Relaxed structures from a DFT study of Ge on Ru's site at the prismatic ⟨a⟩ edge dislocation in Ru (P63/mmc)

They can include metastable forms and reference structures, such as a clean host or a free molecule. Learned potentials proposed many of the starting structures, and made any amorphous part.

The defect in the dipole's cell (GeRu647), relaxed in PBEsol with the first 422 atoms held:
648
Lattice="36.5623 0 0 1.2785 27.9945 0 0 0 8.4954" pbc="T T T"
Ru 33.139 1.44 0.001
Ru 16.396 1.511 0.001
Ru 13.59 1.647 0.001
Ru 35.95 1.571 0.001
Ru 2.203 1.706 0.001
Ru 5.069 1.844 0.001
Ru 10.767 1.772 0.001
Ru 7.897 1.909 0.001
Ru 20.654 3.629 0.001
Ru 28.887 3.576 0.001
Ru 17.89 3.741 0.001
Ru 31.65 3.666 0.001
Ru 34.426 3.784 0.001
Ru 0.657 3.914 0.001
Ru 15.121 3.865 0.001
Ru 12.313 3.998 0.001
Ru 3.474 4.056 0.001
Ru 9.509 4.143 0.001
Ru 6.395 4.243 0.001
Ru 22.066 5.915 0.001
Ru 24.777 5.869 0.001
Ru 27.488 5.876 0.001
Ru 30.207 5.932 0.001
Ru 19.352 6 0.001
Ru 32.933 6.026 0.001
Ru 16.627 6.112 0.001
Ru 35.669 6.143 0.001
Ru 13.882 6.231 0.001
Ru 1.887 6.271 0.001
Ru 4.671 6.44 0
Ru 8.126 6.424 0.002
Ru 11.076 6.373 0.001
Ru 23.445 8.224 0.001
Ru 26.122 8.202 0.002
Ru 28.802 8.229 0.001
Ru 20.774 8.295 0.001
Ru 31.477 8.304 0.001
Ru 18.115 8.397 0.001
Ru 34.137 8.417 0.001
Ru 15.479 8.521 0.001
Ru 36.764 8.554 0.001
Ru 2.775 8.739 0.001
Ru 12.884 8.674 0.001
Ru 5.314 8.927 0
Ru 10.343 8.872 0.001
Ru 7.816 8.973 0
Ru 24.787 10.545 0.002
Ru 27.44 10.544 0.001
Ru 22.142 10.601 0.001
Ru 30.089 10.6 0.002
Ru 19.509 10.702 0.001
Ru 32.725 10.705 0.001
Ru 16.89 10.828 0.001
Ru 35.343 10.842 0.001
Ru 1.378 11.002 0.001
Ru 14.286 10.968 0.001
Ru 11.699 11.111 0
Ru 3.963 11.15 0
Ru 9.12 11.232 0
Ru 6.54 11.268 0
Ru 18.256 13.143 0.001
Ru 33.964 13.14 0.001
Ru 15.657 13.281 0.001
Ru 36.562 13.297 0.001
Ru 2.6 13.446 0.001
Ru 13.059 13.422 0.001
Ru 10.453 13.534 0
Ru 5.211 13.555 0
Ru 7.834 13.588 0
Ru 17.01 15.596 0.001
Ru 35.2 15.591 0.001
Ru 1.245 15.732 0.001
Ru 14.404 15.726 0.001
Ru 3.868 15.844 0.001
Ru 11.784 15.834 0.001
Ru 6.508 15.903 0
Ru 9.151 15.898 0
Ru 15.769 18.034 0.001
Ru 36.43 18.025 0.001
Ru 2.503 18.141 0.001
Ru 13.133 18.141 0.001
Ru 5.159 18.216 0.001
Ru 7.822 18.243 0
Ru 10.483 18.217 0.001
Ru 1.092 20.422 0.001
Ru 14.523 20.439 0.001
Ru 3.776 20.514 0.001
Ru 11.845 20.524 0.001
Ru 6.469 20.566 0.001
Ru 9.158 20.57 0.001
Ru 2.343 22.786 0.001
Ru 13.249 22.813 0.001
Ru 5.077 22.868 0.001
Ru 7.804 22.904 0.001
Ru 10.526 22.884 0.001
Ru 37.432 25.022 0.001
Ru 3.651 25.136 0.001
Ru 14.694 25.067 0.001
Ru 6.417 25.216 0.001
Ru 9.171 25.229 0.001
Ru 11.925 25.176 0.001
Ru 35.924 27.229 0.001
Ru 16.175 27.292 0.001
Ru 2.173 27.36 0.001
Ru 13.38 27.418 0.001
Ru 4.981 27.483 0.001
Ru 10.567 27.534 0.001
Ru 7.786 27.562 0.001
Ru 14.957 0.839 2.125
Ru 34.579 0.771 2.125
Ru 0.827 0.902 2.125
Ru 3.659 1.037 2.125
Ru 12.157 0.965 2.125
Ru 6.496 1.134 2.125
Ru 9.307 1.102 2.125
Ru 19.245 2.928 2.125
Ru 30.288 2.863 2.125
Ru 16.472 3.05 2.125
Ru 33.07 2.978 2.125
Ru 35.86 3.106 2.125
Ru 2.108 3.243 2.125
Ru 13.678 3.187 2.125
Ru 10.872 3.315 2.124
Ru 4.968 3.399 2.125
Ru 7.934 3.515 2.124
Ru 23.413 5.112 2.125
Ru 26.134 5.093 2.125
Ru 28.861 5.13 2.125
Ru 20.689 5.183 2.125
Ru 31.595 5.213 2.125
Ru 17.957 5.288 2.125
Ru 34.339 5.323 2.125
Ru 0.541 5.446 2.125
Ru 15.217 5.404 2.125
Ru 12.43 5.527 2.125
Ru 3.346 5.568 2.125
Ru 6.318 5.638 2.125
Ru 9.603 5.611 2.124
Ru 24.779 7.427 2.125
Ru 27.469 7.432 2.125
Ru 22.092 7.472 2.125
Ru 30.161 7.484 2.125
Ru 19.414 7.556 2.125
Ru 32.845 7.577 2.125
Ru 16.748 7.666 2.125
Ru 35.508 7.695 2.125
Ru 1.57 7.84 2.125
Ru 14.112 7.795 2.125
Ru 4.108 8.04 2.125
Ru 6.596 8.019 2.122
Ru 11.534 7.96 2.124
Ru 9.025 8.075 2.125
Ru 23.453 9.779 2.125
Ru 26.115 9.755 2.125
Ru 28.778 9.782 2.125
Ru 20.803 9.855 2.125
Ru 31.433 9.858 2.125
Ru 18.169 9.961 2.125
Ru 34.069 9.974 2.125
Ru 15.552 10.085 2.125
Ru 36.681 10.11 2.125
Ru 12.957 10.219 2.124
Ru 2.706 10.267 2.124
Ru 5.28 10.43 2.124
Ru 10.38 10.374 2.124
Ru 7.823 10.495 2.124
Ru 19.533 12.269 2.125
Ru 32.691 12.267 2.125
Ru 16.926 12.399 2.125
Ru 35.298 12.409 2.125
Ru 14.328 12.541 2.125
Ru 1.331 12.571 2.125
Ru 3.927 12.704 2.124
Ru 11.735 12.678 2.124
Ru 6.529 12.803 2.124
Ru 9.135 12.777 2.124
Ru 15.679 14.852 2.125
Ru 36.534 14.86 2.125
Ru 2.579 14.997 2.124
Ru 13.073 14.981 2.124
Ru 5.198 15.096 2.124
Ru 7.83 15.126 2.124
Ru 10.457 15.081 2.124
Ru 1.212 17.295 2.125
Ru 14.427 17.294 2.125
Ru 3.847 17.399 2.124
Ru 11.796 17.395 2.124
Ru 6.497 17.454 2.124
Ru 9.149 17.451 2.124
Ru 2.46 19.695 2.125
Ru 13.163 19.7 2.124
Ru 5.136 19.769 2.124
Ru 7.815 19.795 2.124
Ru 10.493 19.772 2.124
Ru 1.005 21.973 2.125
Ru 14.585 21.995 2.125
Ru 3.73 22.066 2.125
Ru 6.45 22.121 2.124
Ru 9.16 22.127 2.124
Ru 11.872 22.081 2.124
Ru 2.289 24.333 2.125
Ru 5.052 24.422 2.124
Ru 10.537 24.442 2.125
Ru 13.284 24.367 2.125
Ru 7.796 24.463 2.124
Ru 14.748 26.611 2.125
Ru 37.363 26.559 2.125
Ru 3.606 26.682 2.125
Ru 11.949 26.733 2.125
Ru 6.4 26.777 2.125
Ru 9.174 26.795 2.124
Ru 33.139 1.44 4.249
Ru 16.396 1.511 4.249
Ru 13.59 1.647 4.249
Ru 35.95 1.571 4.249
Ru 2.203 1.706 4.249
Ru 5.069 1.844 4.248
Ru 10.767 1.772 4.249
Ru 7.897 1.909 4.248
Ru 20.654 3.629 4.249
Ru 28.887 3.576 4.249
Ru 17.89 3.741 4.249
Ru 31.65 3.666 4.249
Ru 34.426 3.784 4.249
Ru 0.657 3.914 4.249
Ru 15.121 3.864 4.249
Ru 12.313 3.998 4.249
Ru 3.474 4.056 4.248
Ru 9.509 4.143 4.249
Ru 6.395 4.243 4.249
Ru 22.066 5.915 4.249
Ru 24.777 5.869 4.249
Ru 27.488 5.876 4.249
Ru 30.207 5.932 4.249
Ru 19.352 6 4.249
Ru 32.933 6.026 4.249
Ru 16.627 6.112 4.249
Ru 35.669 6.143 4.249
Ru 13.882 6.231 4.248
Ru 1.887 6.271 4.248
Ru 4.671 6.439 4.248
Ru 8.126 6.424 4.25
Ru 11.076 6.373 4.249
Ru 23.445 8.224 4.249
Ru 26.122 8.202 4.249
Ru 28.802 8.229 4.249
Ru 20.774 8.295 4.249
Ru 31.477 8.304 4.249
Ru 18.115 8.397 4.249
Ru 34.137 8.417 4.249
Ru 15.479 8.521 4.249
Ru 36.764 8.554 4.249
Ru 2.775 8.739 4.248
Ru 12.884 8.674 4.248
Ru 5.314 8.927 4.248
Ru 10.343 8.872 4.249
Ru 7.816 8.973 4.247
Ru 24.787 10.545 4.249
Ru 27.44 10.544 4.249
Ru 22.142 10.601 4.249
Ru 30.089 10.6 4.249
Ru 19.509 10.702 4.249
Ru 32.725 10.705 4.249
Ru 16.89 10.828 4.249
Ru 35.343 10.842 4.249
Ru 1.378 11.002 4.248
Ru 14.286 10.968 4.249
Ru 11.699 11.111 4.248
Ru 3.963 11.15 4.248
Ru 9.12 11.232 4.248
Ru 6.54 11.268 4.248
Ru 18.256 13.143 4.249
Ru 33.964 13.14 4.249
Ru 15.657 13.281 4.249
Ru 36.562 13.297 4.249
Ru 2.6 13.446 4.248
Ru 13.059 13.422 4.248
Ru 10.453 13.534 4.248
Ru 5.211 13.555 4.248
Ru 7.834 13.588 4.248
Ru 17.01 15.596 4.249
Ru 35.2 15.591 4.249
Ru 1.245 15.732 4.248
Ru 14.404 15.726 4.248
Ru 3.868 15.844 4.248
Ru 11.784 15.834 4.248
Ru 6.508 15.903 4.248
Ru 9.151 15.898 4.248
Ru 15.769 18.034 4.249
Ru 36.43 18.025 4.249
Ru 2.503 18.141 4.248
Ru 13.133 18.141 4.248
Ru 5.159 18.216 4.248
Ru 7.822 18.243 4.248
Ru 10.483 18.217 4.248
Ru 1.092 20.422 4.249
Ru 14.523 20.439 4.248
Ru 3.776 20.514 4.248
Ru 11.845 20.524 4.248
Ru 6.469 20.566 4.248
Ru 9.158 20.57 4.248
Ru 2.343 22.786 4.249
Ru 13.249 22.813 4.248
Ru 5.077 22.868 4.248
Ru 7.804 22.904 4.248
Ru 10.526 22.884 4.248
Ru 37.432 25.022 4.249
Ru 3.651 25.136 4.249
Ru 14.694 25.067 4.249
Ru 6.417 25.216 4.248
Ru 9.171 25.229 4.248
Ru 11.925 25.176 4.248
Ru 35.924 27.229 4.249
Ru 16.175 27.292 4.249
Ru 2.173 27.36 4.249
Ru 13.38 27.418 4.249
Ru 4.981 27.483 4.249
Ru 10.567 27.534 4.248
Ru 7.786 27.562 4.248
Ru 14.957 0.839 6.372
Ru 34.579 0.771 6.373
Ru 0.827 0.902 6.372
Ru 3.659 1.037 6.372
Ru 12.157 0.965 6.373
Ru 6.496 1.134 6.372
Ru 9.307 1.102 6.372
Ru 19.245 2.928 6.373
Ru 30.288 2.863 6.373
Ru 16.472 3.05 6.373
Ru 33.07 2.978 6.373
Ru 35.86 3.106 6.372
Ru 2.108 3.243 6.372
Ru 13.678 3.187 6.373
Ru 10.872 3.315 6.372
Ru 4.968 3.399 6.372
Ru 7.934 3.515 6.372
Ru 23.413 5.112 6.373
Ru 26.134 5.093 6.373
Ru 28.861 5.13 6.373
Ru 20.689 5.183 6.373
Ru 31.595 5.213 6.373
Ru 17.957 5.288 6.373
Ru 34.339 5.323 6.372
Ru 0.541 5.446 6.372
Ru 15.217 5.404 6.373
Ru 12.43 5.527 6.373
Ru 3.346 5.568 6.373
Ru 6.318 5.638 6.373
Ru 9.602 5.611 6.372
Ru 24.779 7.427 6.373
Ru 27.469 7.432 6.373
Ru 22.092 7.472 6.373
Ru 30.161 7.484 6.373
Ru 19.414 7.556 6.373
Ru 32.845 7.577 6.372
Ru 16.748 7.666 6.373
Ru 35.508 7.695 6.373
Ru 1.57 7.84 6.373
Ru 14.112 7.795 6.372
Ru 4.108 8.04 6.372
Ru 6.596 8.019 6.37
Ru 11.534 7.96 6.372
Ru 9.025 8.075 6.372
Ru 23.453 9.779 6.373
Ru 26.115 9.755 6.373
Ru 28.778 9.782 6.373
Ru 20.803 9.855 6.373
Ru 31.433 9.858 6.373
Ru 18.169 9.961 6.373
Ru 34.069 9.974 6.373
Ru 15.552 10.085 6.372
Ru 36.681 10.11 6.372
Ru 12.957 10.219 6.372
Ru 2.706 10.267 6.372
Ru 5.28 10.43 6.371
Ru 10.38 10.374 6.372
Ru 7.823 10.495 6.371
Ru 19.533 12.269 6.373
Ru 32.691 12.267 6.373
Ru 16.926 12.399 6.372
Ru 35.298 12.409 6.372
Ru 14.328 12.541 6.372
Ru 1.331 12.571 6.372
Ru 3.927 12.704 6.372
Ru 11.735 12.678 6.372
Ru 6.529 12.803 6.371
Ru 9.135 12.777 6.371
Ru 15.679 14.852 6.372
Ru 36.534 14.86 6.372
Ru 2.579 14.997 6.372
Ru 13.073 14.981 6.372
Ru 5.198 15.096 6.371
Ru 7.83 15.126 6.372
Ru 10.457 15.081 6.371
Ru 1.212 17.295 6.372
Ru 14.427 17.294 6.372
Ru 3.847 17.399 6.372
Ru 11.796 17.395 6.372
Ru 6.497 17.454 6.372
Ru 9.149 17.451 6.372
Ru 2.46 19.695 6.372
Ru 13.163 19.7 6.372
Ru 5.136 19.769 6.372
Ru 7.815 19.795 6.372
Ru 10.493 19.772 6.372
Ru 1.005 21.973 6.372
Ru 14.585 21.995 6.372
Ru 3.73 22.066 6.372
Ru 6.45 22.121 6.372
Ru 9.16 22.127 6.372
Ru 11.872 22.081 6.372
Ru 2.289 24.333 6.372
Ru 5.052 24.422 6.372
Ru 10.537 24.442 6.372
Ru 13.284 24.367 6.372
Ru 7.796 24.463 6.372
Ru 14.748 26.611 6.372
Ru 37.363 26.559 6.372
Ru 3.606 26.682 6.372
Ru 11.949 26.733 6.372
Ru 6.4 26.777 6.372
Ru 9.174 26.795 6.372
Ru 21.999 1.246 0.002
Ru 24.768 1.186 0.001
Ru 27.537 1.21 0.002
Ru 30.335 1.319 0.001
Ru 19.196 1.382 0
Ru 23.403 3.546 0.001
Ru 26.141 3.527 0.001
Ru 23.479 12.918 0.001
Ru 26.107 12.876 0.001
Ru 28.737 12.91 0.001
Ru 20.864 13.015 0.001
Ru 31.355 13.006 0.001
Ru 24.801 15.228 0
Ru 27.402 15.212 -0.001
Ru 22.199 15.321 0.001
Ru 30.007 15.305 0.001
Ru 19.607 15.449 0.002
Ru 32.602 15.431 0.001
Ru 31.23 17.737 0.002
Ru 20.968 17.767 0.002
Ru 18.379 17.906 0.001
Ru 33.817 17.888 0.001
Ru 22.369 20.023 0.008
Ru 27.329 19.987 0.039
Ru 29.834 19.962 0.001
Ru 19.807 20.198 0.005
Ru 32.372 20.167 0.002
Ru 17.18 20.327 0
Ru 34.997 20.302 0.001
Ru 24.24 22.312 0.019
Ru 27.82 22.281 0.025
Ru 30.658 22.434 0.002
Ru 21.461 22.468 0.004
Ru 18.7 22.59 0.001
Ru 33.434 22.555 0.002
Ru 15.973 22.709 0.001
Ru 36.172 22.678 0.001
Ru 26.041 24.384 0.017
Ru 29.018 24.619 0.005
Ru 23.056 24.672 0
Ru 20.249 24.81 0.001
Ru 31.858 24.763 0.002
Ru 17.46 24.948 0.001
Ru 34.656 24.9 0.002
Ru 27.44 26.833 0
Ru 24.649 26.853 0.001
Ru 21.785 27.019 -0.001
Ru 30.297 26.963 0.002
Ru 33.122 27.103 0.001
Ru 18.977 27.16 0.001
Ru 24.884 19.964 0.051
Ru 23.382 0.436 2.125
Ru 26.15 0.414 2.126
Ru 28.963 0.516 2.125
Ru 20.563 0.57 2.125
Ru 31.768 0.643 2.125
Ru 17.767 0.704 2.125
Ru 22.018 2.81 2.125
Ru 24.769 2.758 2.125
Ru 27.52 2.775 2.125
Ru 24.787 12.101 2.125
Ru 27.429 12.099 2.125
Ru 22.153 12.163 2.125
Ru 30.066 12.159 2.125
Ru 26.101 14.418 2.126
Ru 23.483 14.464 2.125
Ru 28.723 14.452 2.126
Ru 20.876 14.572 2.125
Ru 31.333 14.558 2.125
Ru 18.278 14.711 2.125
Ru 33.934 14.704 2.125
Ru 27.389 16.744 2.126
Ru 24.811 16.768 2.125
Ru 22.233 16.881 2.125
Ru 29.966 16.858 2.126
Ru 19.642 17.019 2.125
Ru 32.558 16.996 2.125
Ru 17.043 17.165 2.125
Ru 35.156 17.157 2.125
Ru 26.11 19.03 2.126
Ru 23.58 19.124 2.125
Ru 28.614 19.086 2.126
Ru 21.033 19.313 2.125
Ru 31.159 19.276 2.125
Ru 33.737 19.445 2.125
Ru 18.445 19.47 2.125
Ru 15.817 19.596 2.125
Ru 36.364 19.579 2.125
Ru 29.422 21.53 2.126
Ru 22.754 21.592 2.124
Ru 25.845 21.611 2.126
Ru 32.101 21.739 2.125
Ru 20.029 21.768 2.125
Ru 17.294 21.881 2.125
Ru 34.855 21.853 2.125
Ru 27.645 23.732 2.125
Ru 24.385 23.82 2.124
Ru 21.614 24.001 2.124
Ru 30.486 23.957 2.126
Ru 18.804 24.132 2.125
Ru 33.31 24.09 2.125
Ru 36.082 24.217 2.125
Ru 16.044 24.256 2.125
Ru 26.051 26.023 2.125
Ru 23.177 26.208 2.125
Ru 28.884 26.151 2.125
Ru 20.342 26.349 2.125
Ru 31.757 26.298 2.125
Ru 34.56 26.434 2.125
Ru 17.541 26.487 2.125
Ru 21.999 1.246 4.248
Ru 24.768 1.186 4.25
Ru 27.537 1.21 4.248
Ru 30.335 1.319 4.25
Ru 19.196 1.382 4.25
Ru 23.403 3.546 4.249
Ru 26.141 3.528 4.249
Ru 23.479 12.918 4.25
Ru 26.106 12.876 4.25
Ru 20.864 13.015 4.25
Ru 31.355 13.006 4.25
Ru 22.199 15.321 4.25
Ru 19.607 15.449 4.249
Ru 32.602 15.431 4.249
Ru 31.23 17.737 4.249
Ru 20.968 17.767 4.249
Ru 18.379 17.906 4.25
Ru 33.817 17.888 4.249
Ru 22.369 20.023 4.243
Ru 24.884 19.965 4.201
Ru 27.328 19.985 4.214
Ru 29.834 19.963 4.249
Ru 19.807 20.198 4.245
Ru 32.372 20.167 4.248
Ru 17.18 20.327 4.249
Ru 34.997 20.302 4.249
Ru 24.241 22.313 4.231
Ru 27.821 22.28 4.225
Ru 30.658 22.434 4.249
Ru 21.461 22.468 4.245
Ru 18.7 22.59 4.248
Ru 33.434 22.555 4.249
Ru 15.973 22.709 4.248
Ru 36.172 22.678 4.249
Ru 26.042 24.384 4.235
Ru 29.017 24.619 4.245
Ru 20.249 24.81 4.249
Ru 31.858 24.763 4.249
Ru 17.46 24.948 4.248
Ru 34.656 24.9 4.249
Ru 24.649 26.853 4.25
Ru 30.297 26.962 4.248
Ru 33.122 27.103 4.249
Ru 18.977 27.16 4.249
Ru 28.737 12.91 4.25
Ru 24.801 15.228 4.251
Ru 27.402 15.212 4.252
Ru 30.007 15.305 4.25
Ru 26.103 17.522 4.255
Ru 23.55 17.62 4.252
Ru 28.648 17.586 4.252
Ru 23.055 24.672 4.251
Ru 27.44 26.833 4.251
Ru 21.785 27.018 4.251
Ru 23.382 0.435 6.373
Ru 26.151 0.415 6.373
Ru 28.96 0.513 6.373
Ru 20.568 0.565 6.373
Ru 31.768 0.643 6.373
Ru 17.766 0.704 6.373
Ru 22.018 2.809 6.373
Ru 24.769 2.756 6.373
Ru 27.52 2.774 6.373
Ru 24.787 12.103 6.373
Ru 27.429 12.101 6.373
Ru 22.154 12.164 6.373
Ru 30.066 12.159 6.373
Ru 26.101 14.419 6.373
Ru 23.486 14.47 6.373
Ru 28.72 14.459 6.373
Ru 20.877 14.574 6.373
Ru 31.332 14.56 6.373
Ru 18.278 14.712 6.373
Ru 33.933 14.705 6.373
Ru 24.81 16.779 6.373
Ru 27.385 16.759 6.373
Ru 22.233 16.895 6.373
Ru 29.965 16.87 6.373
Ru 19.642 17.017 6.373
Ru 32.557 16.996 6.373
Ru 17.043 17.165 6.373
Ru 35.156 17.157 6.373
Ru 23.584 19.132 6.373
Ru 28.6 19.101 6.373
Ru 26.095 19.153 6.374
Ru 21.036 19.319 6.373
Ru 31.155 19.278 6.373
Ru 33.735 19.446 6.373
Ru 18.447 19.471 6.373
Ru 15.818 19.596 6.372
Ru 36.363 19.58 6.373
Ru 29.439 21.535 6.374
Ru 22.688 21.571 6.372
Ge 25.987 21.69 6.373
Ru 32.103 21.738 6.373
Ru 20.031 21.769 6.372
Ru 17.291 21.881 6.373
Ru 34.855 21.853 6.373
Ru 27.643 23.731 6.373
Ru 24.433 23.784 6.372
Ru 21.613 23.993 6.373
Ru 30.487 23.955 6.373
Ru 18.804 24.132 6.372
Ru 33.311 24.09 6.373
Ru 36.081 24.217 6.373
Ru 16.045 24.256 6.372
Ru 26.047 26.017 6.373
Ru 28.889 26.146 6.373
Ru 23.187 26.192 6.372
Ru 20.339 26.348 6.373
Ru 31.757 26.299 6.373
Ru 34.56 26.434 6.373
Ru 17.542 26.487 6.372
Ru 26.103 17.522 8.492
Ru 23.55 17.62 8.494
Ru 28.649 17.586 8.494
